Relaxed point defects in Nd3S2Br5 (Pnma)

Each is one defect in a periodic cell, named by the atoms that it adds and removes. Nearby atoms may have rearranged, and its site needn't be the most stable one. Unless it was free, the lattice is the bulk crystal's, which may come from another functional.

Nb in place of one Nd atom (Br40NbNd23S16, charge -1, atomic moments summing to 2.4 μB), relaxed in HSE06:
80
Lattice="-7.2172 0 6.8323 -7.2172 0 -6.8323 0 -22.4695 0" pbc="T T T"
Nb -6.94 -16.462 -6.019
Br -7.019 -2.682 -5.902
Br -7.071 -8.558 -5.682
Br -8.489 -21.918 -4.802
S -8.355 -18.392 -4.85
S -8.529 -15.091 -4.588
Br -8.437 -11.691 -4.369
Br -8.468 -5.522 -4.365
Nd -6.379 -20.064 -3.977
Nd -6.333 -13.706 -3.663
Nd -8.106 -2.384 -3.162
Nd -11.165 -5.665 -3.019
Nd -3.949 -5.664 -3.022
Nd -8.057 -8.999 -2.91
Br -11.01 -19.774 -2.546
Br -3.811 -19.81 -2.543
Br -5.97 -0.494 -2.47
Br -5.967 -16.752 -2.419
Br -10.959 -13.885 -2.252
Br -3.715 -13.939 -2.236
S -6 -3.932 -2.124
Br -5.911 -10.776 -2.044
S -6.022 -7.332 -2.015
S -9.64 -3.92 -1.403
S -2.423 -3.931 -1.406
Br -9.553 -0.468 -1.404
Br -2.301 -0.492 -1.408
S -9.608 -7.316 -1.303
S -2.391 -7.33 -1.312
Br -7.397 -19.787 -1.175
Br -9.556 -10.743 -0.956
Br -2.336 -10.749 -0.958
Br -2.277 -17.051 -0.949
Br -9.604 -16.941 -0.933
Br -7.432 -13.912 -0.908
Nd -11.675 -2.242 -0.519
Nd -4.448 -2.222 -0.537
Nd -7.546 -5.58 -0.408
Nd -11.707 -8.864 -0.258
Nd -4.491 -8.863 -0.241
Nd -10.02 -19.965 0.24
Nd -2.647 -19.932 0.198
Nd -6.905 -16.82 0.422
Nd -10.007 -13.538 0.518
Nd -2.756 -13.498 0.522
Br -12.088 -21.953 0.938
Br -4.798 -21.956 0.89
Br -4.849 -5.766 0.939
Br -12.069 -5.739 0.932
Br -6.996 -2.705 0.918
S -4.836 -18.542 1.247
S -12.094 -18.43 1.23
Br -7.082 -8.581 1.155
S -4.805 -15.129 1.346
S -12.019 -15.176 1.439
Br -12.091 -11.682 1.369
Br -4.881 -11.686 1.378
Br -8.497 -22.039 2.004
S -8.424 -18.569 2.016
S -8.472 -15.178 2.134
Br -3.46 -2.69 2.235
Br -10.701 -2.683 2.253
Br -8.452 -11.764 2.488
Br -3.408 -8.555 2.498
Br -10.621 -8.547 2.48
Br -8.471 -5.504 2.458
Nd -6.373 -20.223 2.858
Nd -3.358 -16.887 3.017
Nd -10.496 -16.933 3.068
Nd -6.334 -13.76 3.209
Nd -8.109 -2.399 3.648
Nd -8.06 -9.018 3.918
Br -5.997 -16.723 4.247
Br -5.907 -0.558 4.296
S -6.004 -3.946 4.721
Br -5.937 -10.805 4.802
S -6.028 -7.342 4.807
Br -7.36 -19.959 5.553
Br -7.342 -14.039 6.033
Nd -7.555 -5.595 6.427

Nb in place of one Nd atom (Br40NbNd23S16, charge -2, atomic moments summing to 1.6 μB), relaxed in HSE06:
80
Lattice="-7.2172 0 6.8323 -7.2172 0 -6.8323 0 -22.4695 0" pbc="T T T"
Br -7.044 -8.519 -5.825
Br -7.042 -2.713 -5.826
Nb -6.58 -16.845 -4.793
Br -8.495 -22.06 -4.627
S -8.464 -18.563 -4.63
S -8.466 -15.133 -4.63
Br -8.496 -11.635 -4.619
Br -8.467 -5.618 -4.382
Nd -6.384 -20.135 -3.869
Nd -6.383 -13.566 -3.869
Nd -8.091 -8.923 -3.066
Nd -11.173 -5.617 -3.054
Nd -8.091 -2.307 -3.07
Nd -3.954 -5.617 -3.049
Br -11.013 -19.804 -2.355
Br -3.804 -19.847 -2.363
Br -5.877 -16.864 -2.273
Br -11.004 -13.888 -2.348
Br -3.81 -13.872 -2.345
Br -5.935 -10.73 -2.279
Br -5.932 -0.503 -2.29
S -6.014 -7.312 -2.084
S -6.013 -3.918 -2.087
S -9.629 -7.303 -1.38
S -2.415 -7.309 -1.378
S -9.63 -3.927 -1.383
S -2.416 -3.926 -1.38
Br -9.529 -10.722 -1.193
Br -2.32 -10.722 -1.206
Br -9.532 -0.506 -1.205
Br -2.309 -0.515 -1.212
Br -7.443 -19.817 -1.046
Br -7.442 -13.9 -1.045
Br -9.579 -16.859 -0.891
Br -2.349 -16.875 -0.865
Nd -11.683 -8.923 -0.41
Nd -4.47 -8.941 -0.399
Nd -7.551 -5.613 -0.425
Nd -11.682 -2.305 -0.414
Nd -4.465 -2.286 -0.407
Nd -2.691 -19.993 0.343
Nd -10.02 -20.014 0.422
Nd -10.018 -13.679 0.43
Nd -2.698 -13.685 0.359
Nd -6.93 -16.849 0.553
Br -12.067 -5.618 0.899
Br -4.854 -5.619 0.903
Br -7.048 -8.537 1.013
Br -7.042 -2.694 1.007
Br -12.07 -22.044 1.086
Br -4.822 -21.988 1.082
Br -12.068 -11.653 1.096
Br -4.834 -11.708 1.097
S -4.833 -18.563 1.309
S -4.83 -15.135 1.306
S -12.014 -18.527 1.42
S -12.009 -15.171 1.423
Br -8.467 -22.024 2.236
S -8.433 -18.565 2.151
S -8.436 -15.139 2.152
Br -8.463 -11.686 2.25
Br -3.451 -2.712 2.35
Br -10.665 -8.524 2.354
Br -3.452 -8.523 2.357
Br -8.469 -5.611 2.443
Br -10.669 -2.706 2.35
Nd -3.337 -16.847 3.018
Nd -6.344 -20.109 3.054
Nd -10.49 -16.853 3.119
Nd -6.342 -13.612 3.071
Nd -8.093 -8.931 3.766
Nd -8.094 -2.309 3.759
Br -5.988 -16.829 4.2
Br -5.89 -10.71 4.5
Br -5.888 -0.528 4.484
S -6.021 -7.309 4.742
S -6.019 -3.925 4.742
Br -7.394 -19.92 5.745
Br -7.403 -13.783 5.761
Nd -7.558 -5.616 6.408
